Relaxed crystal structures

Cu6VO8Br (Fm-3m), relaxed in r2SCAN:
{"group": "Fm-3m", "cell": {"a": 8.997}, "sites": [["Cu", "24d", 0, 0.25, 0.25], ["V", "4a", 0, 0, 0], ["O", "32f", 0.1381, 0.1381, 0.1381], ["Br", "4b", 0.5, 0.5, 0.5]]}

NiFe3V2O8 (C2/m), relaxed in r2SCAN:
{"group": "I2/m", "cell": {"a": 5.922, "b": 5.838, "c": 8.414, "beta": 90.45}, "sites": [["Fe", "4i", 0.2475, 0, 0.8783], ["Ni", "2c", 0, 0, 0.5], ["Fe", "2b", 0, 0.5, 0], ["V", "4e", 0.25, 0.25, 0.25], ["O", "4i", 0.4824, 0, 0.2516], ["O", "4i", 0.0152, 0, 0.254], ["O", "8j", 0.2514, 0.2609, 0.0112]]}

CoFe4VO8 (C2/m), relaxed in r2SCAN:
{"group": "I2/m", "cell": {"a": 5.902, "b": 5.878, "c": 8.39, "beta": 88.67}, "sites": [["Fe", "4i", 0.2416, 0, 0.8723], ["Co", "2c", 0, 0, 0.5], ["V", "2b", 0, 0.5, 0], ["Fe", "4e", 0.25, 0.25, 0.25], ["O", "4i", 0.49, 0, 0.2555], ["O", "4i", 0.0124, 0, 0.2558], ["O", "8j", 0.238, 0.2619, 0.006]]}

MnFe3VO8 (Cm), relaxed in r2SCAN:
{"group": "Im", "cell": {"a": 5.969, "b": 5.877, "c": 8.215, "beta": 88.36}, "sites": [["Mn", "2a", 0.25, 0, 0.875], ["Fe", "2a", 0.797, 0, 0.1434], ["V", "2a", 0.0628, 0.5, 0.0147], ["Fe", "4b", 0.2703, 0.2505, 0.2857], ["O", "2a", 0.5202, 0, 0.2809], ["O", "2a", 0.5348, 0, 0.7516], ["O", "2a", 0.0586, 0, 0.2558], ["O", "2a", 0.9791, 0, 0.7678], ["O", "4b", 0.2465, 0.2731, 0.0157], ["O", "4b", 0.8007, 0.2619, 0.0165]]}

MnFeVO4 (Imma), relaxed in r2SCAN:
{"group": "Imma", "cell": {"a": 5.852, "b": 5.957, "c": 8.578}, "sites": [["Mn", "4a", 0, 0, 0], ["Fe", "4e", 0, 0.25, 0.6175], ["V", "4c", 0.25, 0.25, 0.25], ["O", "8h", 0, 0.0185, 0.2488], ["O", "8i", 0.241, 0.25, 0.0129]]}

Ac2VTcO6 (P21/c), relaxed in r2SCAN:
{"group": "P2_1/n", "cell": {"a": 5.715, "b": 5.663, "c": 8.026, "beta": 90}, "sites": [["Ac", "4e", 0.9968, 0.0183, 0.25], ["V", "2c", 0.5, 0, 0.5], ["Tc", "2b", 0.5, 0, 0], ["O", "4e", 0.0585, 0.4948, 0.2509], ["O", "4e", 0.7271, 0.2715, 0.031], ["O", "4e", 0.7288, 0.2731, 0.4692]]}

CoFe2V3O8 (R-3m), relaxed in r2SCAN:
{"group": "R-3m", "cell": {"a": 5.895, "c": 14.571}, "sites": [["Co", "3a", 0, 0, 0], ["V", "9d", 0.5, 0, 0.5], ["Fe", "6c", 0, 0, 0.3772], ["O", "6c", 0, 0, 0.2442], ["O", "18h", 0.1584, 0.8416, 0.088]]}
